Relaxed structures: amorphous SiO2/HfO2 with an oxide layer of 50% Ac and 50% Sm

Each slab has the added oxide between SiO2 below and HfO2 above. Learned potentials melted, quenched and relaxed it. DFT then relaxed only its middle, for up to 12 steps.

A slab (Ac4Hf24O108Si24Sm4), relaxed in r2SCAN:
164
Lattice="10.5 0 0 0 10.5 0 0 0 30" pbc="T T F"
O 2.996 5.014 5.227
O 5.366 3.873 5.628
O 5.246 6.572 5.568
Si 4.455 5.193 5.93
O 0.257 4.085 6.192
O 7.318 8.254 6.163
Si 1.819 4.564 6.295
O 7.016 1.911 6.367
O 10.146 8.079 6.517
O 3.101 0.407 6.748
Si 5.887 7.631 6.653
O 2.465 3.141 6.816
Si 5.922 2.995 6.888
O 4.772 8.794 6.906
O 1.563 6.036 6.958
Si 8.675 8.676 7
O 8.685 10.321 7.049
O 2.119 8.527 7.335
Si 8.118 1.306 7.401
Si 0.922 7.451 7.397
Si 3.167 1.871 7.496
O 9.255 2.443 7.512
Si 3.418 9.474 7.481
O 4.739 2.2 7.644
Si 10.026 3.853 7.645
O 4.248 5.209 7.588
O 6.521 4.073 7.979
O 9.201 5.213 8.046
O 6.17 6.789 8.026
O 8.483 7.932 8.426
Si 5.619 5.339 8.498
O 7.323 1.287 8.816
O 0.644 3.569 8.799
Si 9.276 6.598 8.944
O 0.328 7.123 8.891
O 2.486 1.594 8.952
O 3.622 9.763 9.084
Si 1.801 3.101 9.825
O 3.002 4.169 9.801
O 5.32 5.345 10.053
Si 2.799 0.151 10.155
Si 7.519 0.996 10.349
O 8.702 6.316 10.43
O 7.679 9.902 10.61
O 1.569 9.854 10.804
Si 4.051 4.797 10.927
O 8.817 1.759 10.953
O 6.2 1.488 11.148
O 1.513 2.51 11.23
O 3.741 0.682 11.328
O 10.098 8.212 11.385
O 3.388 6.042 11.693
Si 8.999 7.115 11.843
O 4.547 3.693 11.947
Si 0.883 8.929 12.038
Si 5.169 0.725 12.159
Si 7.391 9.566 12.179
O 5.785 9.73 12.434
O 7.778 8.035 12.469
Si 8.801 1.776 12.589
O 1.808 7.77 12.625
O 9.37 6.039 12.948
O 8.102 0.33 13.001
O 8.219 3.186 13.09
Si 2.554 6.358 13.087
O 10.32 1.939 13.21
O 0.324 9.884 13.201
Sm 2.85 2.612 13.281
O 1.53 5.012 13.252
O 4.9 1.489 13.509
Hf 10.094 4.306 13.571
Sm 5.959 3.715 13.897
Si 0.295 0.656 14.234
O 3.418 6.665 14.382
O 1.823 1.003 14.54
O 3.943 3.844 14.639
O 6.898 5.266 15.071
O 9.755 0.63 15.417
O 10.165 4.131 15.39
Ac 5.653 7.507 15.633
O 7.943 8.779 16.446
O 7.577 2.205 16.535
Ac 2.774 4.737 16.581
Sm 8.211 4.53 16.74
Ac 2.672 0.085 16.781
O 3.161 2.363 16.897
O 9.572 6.498 16.892
O 4.756 9.326 16.875
Hf 8.275 0.369 16.963
O 4.782 5.983 17.033
Si 9.216 8.036 17.187
O 10.341 9.22 17.174
Ac 5.335 2.42 18.238
O 6.756 0.242 18.353
O 6.68 4.532 18.527
O 1.293 4.49 18.629
O 9.216 0.655 18.71
O 6.47 7.636 18.739
O 1.35 0.549 18.778
O 3.918 4.371 18.837
O 3.984 0.465 18.852
O 9.215 4.367 18.854
O 9.073 7.91 18.869
Sm 0.117 2.522 19.022
O 1.156 7.711 18.954
O 3.911 7.698 18.956
Hf 5.242 9.318 19.008
Hf 5.219 5.991 19.093
Hf 0.069 6.002 19.271
Hf 0.138 9.476 19.32
O 6.814 2.409 20.225
Hf 7.859 0.7 20.386
Hf 2.707 4.202 20.433
Hf 7.82 4.193 20.354
Hf 7.729 7.691 20.441
Hf 2.759 0.755 20.452
Hf 2.63 7.708 20.478
O 1.575 2.497 20.573
O 6.72 9.481 20.572
O 1.473 5.915 20.717
O 6.705 5.929 20.655
O 9.246 2.442 20.833
O 4.026 2.456 20.841
O 9.256 6.059 20.822
O 1.548 9.489 20.751
O 4.025 5.962 20.87
O 4.069 9.439 20.863
O 9.286 9.544 20.852
O 2.876 0.734 22.529
O 8.127 0.734 22.518
O 2.877 4.213 22.527
O 8.128 4.211 22.519
O 2.89 7.722 22.524
O 8.141 7.722 22.514
O 0.157 0.725 22.724
O 5.405 0.724 22.724
O 0.157 4.218 22.725
O 5.406 4.218 22.723
O 0.168 7.721 22.715
O 5.416 7.722 22.712
Hf 4.289 2.472 23.015
Hf 9.541 2.47 23.008
Hf 4.301 5.97 23.006
Hf 9.553 5.969 23.001
Hf 4.301 9.472 23.008
Hf 9.553 9.471 23
Hf 1.631 0.722 24.115
Hf 6.884 0.723 24.107
Hf 1.632 4.217 24.114
Hf 6.884 4.218 24.107
Hf 1.639 7.72 24.108
Hf 6.89 7.721 24.099
O 0.483 2.47 24.538
O 2.927 2.473 24.496
O 5.736 2.472 24.536
O 8.178 2.472 24.487
O 0.494 5.974 24.532
O 2.935 5.97 24.478
O 5.745 5.975 24.528
O 8.185 5.97 24.47
O 0.493 9.468 24.531
O 2.935 9.473 24.48
O 5.747 9.469 24.529
O 8.186 9.474 24.468

A slab (Ac4Hf24O108Si24Sm4), relaxed in r2SCAN:
164
Lattice="10.5 0 0 0 10.5 0 0 0 30" pbc="T T F"
O 10.183 8.895 5.339
O 0.717 1.18 5.562
O 9.416 6.224 5.61
O 10.373 3.712 5.688
O 7.665 4.291 5.959
Si 0.645 10.102 6.034
O 4.187 0.811 6.057
O 5.076 3.48 6.102
Si 9.2 7.764 6.105
O 2.51 2.918 6.239
O 7.568 8.087 6.159
O 2.205 9.547 6.19
Si 9.216 4.729 6.264
Si 0.905 2.618 6.364
O 4.89 8.663 6.512
Si 3.995 2.358 6.631
Si 6.223 4.49 6.707
O 5.842 6.102 6.669
Si 3.746 9.859 6.73
Si 6.169 7.696 6.967
O 10.27 10.38 7.367
O 9.73 7.758 7.64
O 9.373 4.705 7.894
O 0.59 2.769 7.984
O 6.368 3.982 8.235
O 4.166 2.169 8.251
Si 9.988 9.17 8.381
O 3.679 10.112 8.35
O 6.127 0.39 8.532
O 8.13 2.156 8.477
O 6.428 7.874 8.591
Si 10.389 3.931 8.906
Si 4.596 0.791 9.013
O 0.977 9.071 9.001
O 8.571 9.499 9.058
Si 7.639 3.741 9.249
Si 7.238 1.259 9.472
O 0.964 4.91 9.597
O 7.432 5.463 9.872
O 9.209 3.681 10.035
Si 6.756 6.954 9.974
O 6.784 2.682 10.342
O 4.582 0.894 10.618
Si 0.964 8.785 10.61
Si 8.426 9.391 10.648
O 7.691 0.335 10.823
O 1.226 7.231 10.899
O 7.678 7.999 10.904
Si 1.232 5.615 11.03
O 5.478 6.811 11.008
O 9.966 9.218 11.288
O 2.057 9.749 11.273
O 2.695 5.101 11.48
Si 4.578 1.382 12.152
O 3.66 2.704 12.24
O 0.16 5.232 12.189
Ac 7.856 3.568 12.481
O 9.754 2.266 12.615
Si 3.44 4.268 12.647
Si 5.658 6.375 12.575
O 4.911 4.907 12.805
Si 2.328 10.135 12.818
O 5.992 1.559 12.936
O 3.875 0.145 12.99
O 7.174 5.942 12.983
O 1.435 0.915 13.231
O 5.179 7.388 13.729
Si 0.034 1.559 13.78
O 2.119 8.886 13.776
O 2.523 4.313 13.985
Hf 0.426 4.85 14.102
Sm 10.354 8.75 14.477
O 9.786 0.462 14.702
Si 6.109 1.578 14.657
O 9.06 4.662 14.69
O 0.54 2.789 14.804
O 7.454 2.44 14.863
O 0.701 6.575 14.947
O 4.844 2.443 15.104
Sm 4.273 8.996 15.056
O 6.109 0.084 15.306
Ac 7.162 6.144 15.41
Sm 2.759 2.452 15.559
O 8.589 7.962 15.556
O 2.697 0.204 15.875
Ac 9.213 2.769 16.581
O 5.791 7.937 16.597
O 0.588 9.173 16.625
O 3.141 7.852 16.664
Si 1.598 10.383 17.019
Sm 1.054 6.873 17.124
Ac 7.658 9.544 17.209
O 0.82 1.293 17.42
O 0.292 4.668 17.499
O 2.895 3.052 17.646
O 5.197 5.23 17.838
Hf 4.48 7.163 17.958
O 8.137 4.607 18.09
O 8.302 1.202 18.226
O 2.438 10.18 18.418
O 2.777 5.988 18.453
O 9.762 6.837 18.716
Hf 3.973 3.971 19.058
O 6.064 10.064 19.125
Hf 1.721 2.177 19.182
O 6.277 7.167 19.193
Hf 9.927 4.803 19.264
Hf 6.768 5.155 19.349
O 9.546 9.523 19.348
O 10.213 2.749 19.489
O 5.957 3.29 19.605
O 3.788 1.977 19.76
Hf 9.319 0.892 19.892
O 2.094 3.996 19.919
O 3.852 7.998 19.855
Hf 5.732 1.324 20.178
Hf 2.547 9.66 20.275
Hf 2.449 6.289 20.384
Hf 9.656 7.804 20.427
O 1.274 8.151 20.396
O 1.019 0.576 20.588
Hf 5.97 8.605 20.572
O 4.266 5.373 20.716
O 8.185 5.437 20.682
O 0.515 5.76 20.796
O 7.62 0.749 20.885
O 4.422 10.325 20.947
O 7.824 8.42 20.978
O 2.531 1.693 22.462
O 6.03 1.691 22.462
O 9.537 1.695 22.464
O 2.53 6.943 22.46
O 6.034 6.939 22.458
O 9.541 6.945 22.461
O 2.528 4.415 22.659
O 6.03 4.413 22.655
O 9.531 4.416 22.655
O 2.532 9.666 22.662
O 6.031 9.663 22.656
O 9.533 9.666 22.66
Hf 0.782 0.281 22.948
Hf 4.28 0.279 22.947
Hf 7.78 0.278 22.947
Hf 0.78 5.532 22.945
Hf 4.278 5.527 22.941
Hf 7.779 5.528 22.943
Hf 2.527 2.943 24.047
Hf 6.028 2.941 24.047
Hf 9.531 2.945 24.047
Hf 2.531 8.191 24.047
Hf 6.031 8.189 24.045
Hf 9.534 8.194 24.049
O 4.279 1.646 24.42
O 7.777 1.646 24.419
O 0.781 1.651 24.42
O 0.781 6.899 24.421
O 4.282 6.894 24.414
O 7.782 6.896 24.414
O 0.777 4.093 24.474
O 4.279 4.087 24.468
O 7.779 4.089 24.47
O 0.783 9.341 24.477
O 4.283 9.336 24.472
O 7.779 9.338 24.473

A slab (Ac4Hf24O108Si24Sm4), relaxed in r2SCAN:
164
Lattice="10.5 0 0 0 10.5 0 0 0 30" pbc="T T F"
O 1.71 0.561 5.475
O 2.025 3.406 5.602
O 8.828 3.955 5.913
O 2.77 6.049 5.864
O 9.518 6.581 5.854
O 10.242 9.147 5.948
O 4.935 7.755 5.978
O 2.35 8.626 5.982
Si 1.447 2 6.196
O 10.325 1.927 6.318
Si 1.227 9.735 6.318
O 7.623 1.511 6.423
Si 3.375 7.465 6.433
O 7.717 8.217 6.529
Si 2.111 4.739 6.578
Si 9.323 7.994 6.637
Si 8.882 2.516 6.69
Si 9.522 5.212 6.697
Si 6.15 8.318 6.949
O 5.924 9.937 7.041
O 0.576 4.932 7.077
Si 6.875 0.625 7.589
O 2.175 1.933 7.653
O 3.033 4.495 7.874
O 1.116 10.161 7.907
O 8.635 5.38 8.065
O 3.365 7.484 8.058
O 9.944 7.774 8.143
O 8.842 2.826 8.288
O 5.944 7.46 8.329
O 8.086 10.448 8.434
O 5.98 1.523 8.582
Si 1.67 0.915 8.805
Si 8.258 4.146 9.04
Si 4.543 7.228 9.148
O 0.093 1.212 9.305
O 6.67 3.954 9.263
Si 3.247 4.469 9.444
Si 9.177 0.456 9.593
Si 5.715 2.66 9.688
Si 10.073 8.109 9.723
O 4.205 3.209 9.805
O 4.187 5.757 9.819
O 1.786 4.358 10.14
O 2.51 1.007 10.161
O 9.411 4.161 10.229
O 1.13 8.219 10.233
O 9.455 9.504 10.232
O 4.558 8.236 10.39
O 9.299 6.965 10.593
O 8.424 1.392 10.657
Si 0.381 3.994 10.945
O 6.045 2.164 11.201
O 0.654 2.494 11.541
Si 1.835 1.297 11.669
Si 1.404 8.644 11.8
Si 7.548 1.935 11.885
O 0.275 5.254 12.012
Si 4.451 8.251 12.048
O 1.319 10.258 12.046
Si 9.724 6.562 12.113
O 2.792 7.955 12.301
O 7.879 3.364 12.495
O 0.282 7.741 12.616
O 4.791 9.702 12.58
O 2.849 1.882 12.742
O 5.224 7.006 12.717
Ac 5.58 4.651 12.854
O 7.512 0.818 13.065
O 8.641 6.251 13.222
O 3.469 4.608 13.963
Sm 1.839 6.115 14.04
O 9.842 10.28 14.131
O 0.872 4.042 14.262
Si 8.458 0.62 14.45
Sm 9.072 4.091 14.408
Sm 5.224 0.212 14.484
Hf 2.503 2.878 14.563
O 6.601 4.706 14.916
O 1.399 8.649 14.948
Si 0.716 10.115 15.036
O 1.698 0.945 15.087
O 8.872 1.998 15.128
O 4.415 2.268 15.198
O 7.37 10.338 15.352
Ac 6.931 7.191 15.517
O 4.956 8.817 15.526
O 1.548 6.087 16.181
O 9.074 5.266 16.283
O 4.7 6.3 16.545
O 0.262 10.21 16.612
O 2.04 3.18 16.678
O 8.55 8.281 16.753
Ac 5.238 3.96 16.879
Hf 3.793 8.014 16.948
Sm 0.165 7.853 17
Hf 1.744 1.192 17.329
O 3.103 10.134 17.323
Ac 8.512 10.486 17.821
O 7.49 2.938 17.943
Hf 1.504 5.018 17.89
Hf 8.682 4.608 18.078
O 7.012 5.757 18.279
O 2.383 7.231 18.306
O 0.191 1.237 18.605
O 3.324 1.793 18.608
O 10.322 6.181 18.591
O 4.801 8.482 18.563
O 6.298 0.674 18.717
O 0.019 3.779 18.663
Hf 4.364 0.015 18.987
O 2.914 4.517 19.138
O 10.044 8.898 19.068
O 5.439 3.881 19.842
Hf 6.803 2.317 19.926
Hf 10.25 2.456 20.134
Hf 3.323 7.68 20.127
O 8.146 4.028 20.163
Hf 6.68 5.57 20.213
Hf 10.175 7.413 20.223
O 3.153 9.6 20.208
Hf 3.44 2.953 20.262
O 8.549 1.389 20.565
O 4.916 1.477 20.678
O 1.598 2.066 20.73
O 4.985 6.591 20.701
O 8.381 6.67 20.711
O 1.544 6.833 20.758
O 3.252 2.75 22.361
O 6.752 2.757 22.367
O 10.246 2.754 22.355
O 3.261 7.998 22.357
O 6.767 8.005 22.36
O 10.251 8 22.352
O 3.259 0.223 22.549
O 10.254 0.226 22.546
O 6.757 0.227 22.556
O 3.257 5.471 22.557
O 6.756 5.478 22.564
O 10.256 5.472 22.553
Hf 1.505 1.338 22.834
Hf 5.007 1.341 22.847
Hf 8.505 1.345 22.841
Hf 1.506 6.584 22.838
Hf 5.007 6.589 22.846
Hf 8.509 6.593 22.843
Hf 3.253 4 23.949
Hf 10.253 4.001 23.945
Hf 3.259 9.252 23.939
Hf 6.762 9.255 23.945
Hf 10.257 9.254 23.935
Hf 6.754 4.007 23.953
O 1.498 2.704 24.31
O 5 2.707 24.323
O 8.505 2.712 24.319
O 1.507 7.957 24.305
O 5.012 7.958 24.316
O 8.517 7.961 24.317
O 1.504 5.148 24.373
O 5.001 5.151 24.377
O 8.506 5.155 24.374
O 1.508 10.399 24.36
O 5.007 10.399 24.369
O 8.51 10.405 24.367

A slab (Ac4Hf24O108Si24Sm4), relaxed in r2SCAN:
164
Lattice="10.5 0 0 0 10.5 0 0 0 30" pbc="T T F"
O 8.546 9.016 5.336
O 9.991 1.163 5.533
O 8.214 6.169 5.566
O 1.482 3.083 5.961
O 9.409 3.753 5.979
Si 7.879 7.685 6.099
Si 9.007 10.452 6.088
O 6.736 4.058 6.162
O 2.165 5.665 6.245
O 7.59 0.715 6.304
Si 10.462 2.546 6.322
O 6.249 7.796 6.255
Si 8.198 4.75 6.409
O 3.49 7.952 6.548
O 4.088 3.887 6.582
Si 2.477 4.132 6.729
O 5.176 10.099 6.771
Si 4.969 8.501 6.993
Si 2.273 7.023 7.143
Si 5.566 3.624 7.21
O 0.841 7.789 7.192
Si 6.334 0.602 7.323
O 9.816 9.944 7.413
O 5.664 2.043 7.523
O 8.616 7.689 7.537
O 10.492 2.224 7.905
Si 10.016 8.405 7.913
O 8.33 4.993 8.025
O 2.137 4.033 8.314
O 5.89 4.426 8.609
O 4.992 8.235 8.582
O 6.987 0.029 8.688
O 2.608 6.528 8.668
Si 7.31 4.896 9.289
Si 0.328 1.676 9.363
Si 2.119 5.184 9.527
O 9.901 8.491 9.533
O 1.616 0.706 9.69
O 9.556 0.747 9.743
O 7.272 6.274 10.111
Si 4.532 8.481 10.134
O 7.875 3.658 10.172
O 0.77 5.674 10.23
Si 6.754 0.116 10.306
O 0.237 2.946 10.322
O 2.991 9.007 10.357
Si 9.598 9.828 10.454
O 3.117 4.582 10.706
O 5.5 9.678 10.748
O 6.399 1.643 10.816
O 4.911 7.138 11.008
O 8.051 9.816 11.029
Si 1.975 10.191 10.973
Si 6.814 3.187 11.29
Si 6.242 6.242 11.421
O 0.405 9.611 11.422
O 5.916 4.585 11.479
Si 0.064 3.224 11.893
Ac 9.976 6.662 11.879
O 2.531 0.332 12.283
Si 2.957 4.168 12.292
O 9.702 4.471 12.329
O 1.587 3.245 12.423
O 9.924 1.879 12.641
O 7.085 6.954 12.571
O 7.438 2.937 12.742
O 3.956 3.18 13.091
O 2.56 5.54 13.094
Si 8.557 2.011 13.522
O 7.71 0.663 13.767
Ac 6.336 9.024 13.921
O 0.489 6.705 14.233
Ac 2.198 1.62 14.313
Sm 5.794 2.382 14.48
Si 1.776 5.702 14.548
O 4.529 0.366 14.646
O 6.139 4.526 14.57
O 8.797 2.664 14.963
O 1.231 4.281 15.087
O 5.831 7.068 15.381
O 8.125 8.873 15.406
Si 6.562 5.588 15.636
O 2.834 6.354 15.595
O 8.144 5.67 16.016
Sm 9.735 7.444 16.063
Ac 8.858 0.451 16.41
O 6.354 1.269 16.353
O 0.574 1.932 16.507
O 3.288 1.904 16.487
Sm 9.936 4.01 16.485
O 3.908 8.916 16.621
Hf 4.597 0.387 16.747
O 0.273 9.257 16.687
Hf 4.267 7.016 16.768
O 5.738 5.251 17.063
O 0.392 6.005 17.535
Hf 1.845 1.994 18.059
Sm 1.748 9.061 18.318
O 8.276 4.017 18.401
O 3.14 0.377 18.462
O 2.966 6.887 18.476
O 5.565 7.36 18.536
O 5.569 10.24 18.485
O 2.98 3.725 18.578
O 8.163 7.197 18.632
O 8.324 10.233 18.628
O 0.435 3.475 18.742
Hf 6.94 5.513 18.708
Hf 1.648 5.263 18.938
O 0.578 0.646 19.022
Hf 6.846 8.885 19.151
O 0.163 8.621 19.862
O 5.402 1.969 20.043
O 5.425 5.184 19.962
Hf 9.581 0.019 20.124
Hf 4.359 0.235 20.148
Hf 9.37 3.743 20.072
Hf 4.218 3.496 20.216
Hf 9.469 7.121 20.229
Hf 4.219 7.201 20.188
O 0.177 5.495 20.297
O 3 8.84 20.504
O 8.765 1.885 20.557
O 8.114 5.381 20.613
O 5.528 8.881 20.64
O 2.912 1.878 20.665
O 2.921 5.459 20.654
O 8.231 8.831 20.726
O 4.135 0.124 22.288
O 9.387 0.127 22.297
O 4.133 3.628 22.29
O 9.384 3.63 22.297
O 4.135 7.127 22.288
O 9.386 7.126 22.296
O 1.607 0.132 22.488
O 6.859 0.134 22.488
O 1.605 3.631 22.485
O 6.858 3.633 22.488
O 1.608 7.131 22.487
O 6.86 7.133 22.49
Hf 2.721 1.882 22.773
Hf 7.973 1.882 22.78
Hf 2.722 5.381 22.773
Hf 7.974 5.382 22.782
Hf 2.723 8.881 22.773
Hf 7.975 8.882 22.781
Hf 0.139 0.131 23.88
Hf 5.386 0.13 23.873
Hf 0.139 3.631 23.879
Hf 5.386 3.631 23.874
Hf 0.139 7.13 23.879
Hf 5.386 7.131 23.875
O 4.091 1.879 24.243
O 4.093 5.383 24.245
O 4.093 8.879 24.246
O 1.284 1.882 24.301
O 6.532 1.882 24.301
O 9.343 1.883 24.253
O 1.286 5.38 24.299
O 6.533 5.381 24.302
O 9.344 5.383 24.255
O 1.285 8.882 24.3
O 6.533 8.884 24.301
O 9.345 8.879 24.254

A slab (Ac4Hf24O108Si24Sm4), relaxed in r2SCAN:
164
Lattice="10.5 0 0 0 10.5 0 0 0 30" pbc="T T F"
O 1.194 2.421 5.321
O 9.444 0.815 5.681
O 3.773 2.955 5.746
O 1.853 4.984 5.704
O 1.628 7.661 5.799
Si 2.246 3.444 6.039
O 3.962 6.274 6.025
O 5.391 8.342 5.955
O 7.312 9.922 5.98
O 5.031 0.62 6.095
Si 0.433 1.247 6.143
O 1.341 10.381 6.1
O 9.752 8.802 6.269
Si 2.404 6.354 6.394
O 6.418 5.698 6.526
Si 0.856 8.887 6.537
Si 8.786 10.09 6.532
Si 5.823 9.786 6.569
Si 4.861 2.137 6.653
O 6.269 3.005 6.665
Si 5.295 6.881 6.669
Si 6.443 4.4 7.518
O 0.125 1.775 7.646
O 2.088 3.343 7.638
O 2.34 6.485 8.023
O 1.108 8.76 8.135
O 8.699 10.322 8.148
O 4.353 1.982 8.205
O 5.719 9.681 8.197
O 5.27 7.155 8.271
O 5.158 4.375 8.514
O 7.704 4.504 8.549
Si 0.986 2.712 8.626
Si 1.553 7.498 9.037
Si 5.941 8.342 9.126
O 0.121 3.906 9.274
Si 4.751 3.048 9.356
O 7.524 8.345 9.452
O 0.333 6.633 9.639
Si 8.386 9.73 9.626
O 1.696 1.934 9.82
O 6.022 2.267 9.921
Si 7.79 4.42 10.188
O 2.603 7.594 10.247
Si 0.04 5.177 10.311
O 7.557 0.311 10.495
O 5.148 8.465 10.527
O 4.029 3.738 10.642
O 9.641 9.418 10.559
O 1.645 9.85 10.553
O 8.976 5.36 10.698
O 8.192 2.961 10.874
O 6.426 4.976 10.858
Si 1.983 0.875 10.992
Si 7.079 1.751 10.995
Si 3.876 7.746 11.226
Si 4.957 4.772 11.533
O 3.386 1.099 11.643
O 4.178 6.184 11.613
Si 0.357 9.7 11.581
O 0.884 4.913 11.664
O 0.608 0.843 12.042
O 6.482 1.691 12.481
O 3.426 8.474 12.56
O 0.423 8.61 12.724
O 5.217 4.231 13.02
Sm 1.58 6.719 13.021
Ac 4.525 0.094 13.415
Sm 0.471 3.053 13.374
Hf 6.848 3.225 13.945
O 8.704 2.021 14.008
O 2.33 2.358 14.235
O 0.905 5.009 14.442
O 3.24 6.38 14.508
O 7.787 4.795 14.793
O 5.252 8.407 14.95
Sm 3.658 3.978 14.978
O 5.471 2.64 15.065
Si 4.459 7.04 15.324
Si 9.163 1.582 15.507
O 3.466 10.353 15.494
O 5.371 5.721 15.621
O 10.441 2.584 15.73
O 9.673 0.065 15.899
Hf 7.207 5.895 16.378
O 7.951 2.032 16.479
Sm 0.169 4.821 16.52
O 7.76 7.76 16.507
Ac 1.747 1.001 16.625
O 10.482 7.3 16.728
O 3.945 7.469 16.817
Hf 4.704 9.465 16.819
O 5.697 0.694 16.889
O 2.608 3.586 17.05
Hf 9.274 8.872 17.183
O 8.579 4.723 17.35
Si 7.018 1.271 17.554
O 3.128 9.766 18.029
O 7.874 0.006 18.124
Ac 2.003 7.523 18.112
O 6.294 5.688 18.448
O 0.474 9.53 18.36
O 0.965 2.143 18.749
O 6.704 2.439 18.708
O 1.138 5.222 18.668
O 5.632 9.143 18.725
Hf 2.477 3.504 19.05
Hf 7.801 4.445 19.164
O 8.847 8.451 19.235
O 3.684 1.805 19.551
Hf 7.176 9.415 19.834
O 4.172 4.284 19.914
O 8.767 5.986 19.895
O 3.744 7.269 19.92
O 9.354 3.565 20.091
Hf 5.234 6.094 20.187
Hf 5.367 2.485 20.289
Hf 10.381 9.295 20.269
Ac 3.787 9.815 20.325
Hf 10.393 1.927 20.395
Hf 0.032 5.484 20.378
O 9.113 0.364 20.489
O 0.862 7.456 20.66
O 6.169 0.533 20.774
O 6.538 4.123 20.83
O 6.508 7.613 20.844
O 1.286 0.32 20.86
O 1.305 3.82 20.866
O 5.208 2.232 22.477
O 10.458 2.234 22.476
O 5.207 5.735 22.476
O 10.456 5.735 22.475
O 5.206 9.233 22.475
O 10.457 9.236 22.474
O 2.486 2.226 22.672
O 7.735 2.228 22.673
O 2.485 5.725 22.672
O 7.736 5.726 22.674
O 2.485 9.227 22.672
O 7.735 9.227 22.671
Hf 1.372 0.477 22.961
Hf 6.622 0.476 22.959
Hf 1.373 3.977 22.96
Hf 6.623 3.978 22.961
Hf 1.373 7.477 22.958
Hf 6.622 7.477 22.96
Hf 3.958 2.226 24.062
Hf 9.209 2.227 24.062
Hf 3.958 5.726 24.061
Hf 9.209 5.727 24.06
Hf 3.958 9.225 24.06
Hf 9.208 9.226 24.061
O 0.004 0.481 24.434
O 5.254 0.478 24.432
O 0.004 3.982 24.43
O 5.253 3.981 24.433
O 0.004 7.482 24.431
O 5.253 7.481 24.433
O 2.813 0.476 24.486
O 8.063 0.477 24.485
O 2.812 3.975 24.486
O 8.063 3.977 24.489
O 2.813 7.475 24.484
O 8.064 7.476 24.485

A slab (Ac4Hf24O108Si24Sm4), relaxed in r2SCAN:
164
Lattice="10.5 0 0 0 10.5 0 0 0 30" pbc="T T F"
O 4.05 3.231 5.488
O 6.595 4.036 5.561
O 1.349 4.02 5.74
O 7.47 6.649 5.751
O 6.12 1.372 5.898
O 5.039 7.69 5.906
O 3.249 5.728 5.971
Si 5.555 2.891 6.073
O 6.96 9.418 6.108
Si 2.902 4.169 6.221
O 9.084 4.483 6.159
Si 7.578 5.099 6.325
Si 6.583 7.89 6.387
O 8.576 0.774 6.579
Si 0.034 3.964 6.725
Si 3.808 7.034 6.735
Si 7.029 0.372 6.834
O 2.605 8.134 6.845
O 0.008 2.388 7.113
O 0.534 10.145 7.077
Si 9.966 0.881 7.389
O 5.448 2.96 7.679
Si 1.488 8.949 7.73
O 2.979 3.756 7.812
O 0.316 5.029 7.916
O 6.995 5.216 7.86
O 6.71 7.757 8.012
O 4.504 6.445 8.109
O 0.514 7.755 8.286
O 6.599 0.377 8.458
Si 4.164 3.02 8.636
Si 6.077 6.374 8.579
O 2.411 9.719 8.816
O 9.461 0.794 8.919
Si 0.559 6.25 8.927
O 3.743 1.508 9.044
Si 2.601 0.599 9.735
O 1.256 1.468 9.753
O 10.001 3.304 9.911
O 4.784 3.843 9.885
O 9.722 5.933 9.908
O 1.859 6.088 9.9
Si 10.194 1.725 10.021
Si 6.475 10.349 9.996
O 6.066 6.111 10.146
O 5.374 9.145 10.323
O 7.623 4.08 10.367
O 7.913 9.722 10.487
Si 9.193 4.545 10.61
Si 6.068 4.55 10.602
O 6.133 1.148 10.864
O 2.911 0.528 11.369
O 9.605 1.163 11.412
O 3.413 7.585 11.387
Si 2.356 6.329 11.45
Si 4.871 8.341 11.66
Si 8.902 10.188 11.662
O 5.829 4.278 12.147
O 9.52 4.482 12.189
O 9.983 9.159 12.15
O 2.938 5.057 12.3
O 1.039 6.577 12.405
O 5.808 7.351 12.477
Sm 6.517 2.188 12.66
Si 2.967 1.204 12.848
O 4.577 9.531 12.788
O 7.903 0.15 12.907
O 1.748 2.218 13.24
O 4.366 1.817 13.423
Sm 0.825 4.398 13.376
Ac 4.897 5.736 13.86
Ac 0.61 8.258 13.96
O 2.62 10.497 14.069
Si 3.829 9.297 14.187
O 3.094 7.913 14.388
Si 8.109 10.451 14.519
O 6.538 3.827 14.555
O 9.87 3.018 14.892
O 7.339 9.087 14.903
O 9.662 10.332 14.919
O 7.365 1.316 15.038
Sm 0.762 1.365 15.213
O 4.82 9.724 15.429
Hf 8.013 3.324 15.629
Ac 4.724 1.991 15.947
O 1.086 5.394 15.861
O 5.843 7.255 16.036
Si 6.152 8.826 15.985
O 4.162 4.44 16.164
O 10.426 7.843 16.302
O 8.476 5.135 16.441
O 2.196 2.516 16.579
O 6.65 2.884 17.124
Hf 2.554 4.791 17.221
Hf 10.111 5.962 17.207
O 6.607 9.588 17.334
O 1.014 0.136 17.371
Ac 6.254 5.496 17.73
Hf 0.019 8.919 17.937
O 3.571 6.261 18.22
O 0.44 4.377 18.299
O 8.73 7.474 18.273
O 3.694 0.635 18.413
Hf 2.018 1.654 18.398
O 0.866 7.076 18.593
O 8.994 10.329 18.609
O 3.068 3.49 18.729
Sm 7.287 1.687 18.925
O 8.232 3.844 19.041
Hf 7.41 8.805 19.072
O 5.936 7.522 19.249
O 0.442 1.816 19.701
O 6.22 10.299 19.847
O 5.488 2.241 20.037
Hf 9.845 3.668 19.995
Hf 4.163 6.981 19.994
O 0.535 9.059 20.103
O 5.225 5.241 20.169
Hf 4.387 0.249 20.268
Hf 9.847 0.171 20.44
Hf 4.185 3.585 20.365
O 9.941 5.571 20.584
Hf 0.742 6.98 20.585
O 3.473 8.908 20.665
O 3.043 1.843 20.838
O 8.611 1.882 20.791
O 2.543 5.816 20.796
O 8.413 9.135 20.847
O 4.396 0.245 22.45
O 9.645 0.246 22.443
O 9.643 3.743 22.445
O 4.391 7.239 22.444
O 9.64 7.241 22.438
O 4.393 3.741 22.45
O 1.866 0.244 22.643
O 7.113 0.241 22.64
O 1.863 3.742 22.644
O 7.112 3.74 22.643
O 1.86 7.242 22.633
O 7.111 7.241 22.633
Hf 2.98 1.994 22.934
Hf 8.229 1.991 22.927
Hf 2.977 5.494 22.928
Hf 8.227 5.492 22.922
Hf 2.977 8.991 22.925
Hf 8.227 8.991 22.92
Hf 0.39 0.241 24.031
Hf 5.641 0.239 24.035
Hf 0.388 3.742 24.033
Hf 5.641 3.74 24.035
Hf 0.388 7.242 24.025
Hf 5.64 7.239 24.028
O 4.343 1.994 24.414
O 9.591 1.994 24.405
O 4.341 5.495 24.405
O 6.785 5.492 24.449
O 9.59 5.497 24.401
O 1.535 8.989 24.45
O 4.343 8.99 24.4
O 6.786 8.987 24.45
O 9.592 8.993 24.395
O 1.534 1.992 24.458
O 6.785 1.988 24.454
O 1.532 5.495 24.452
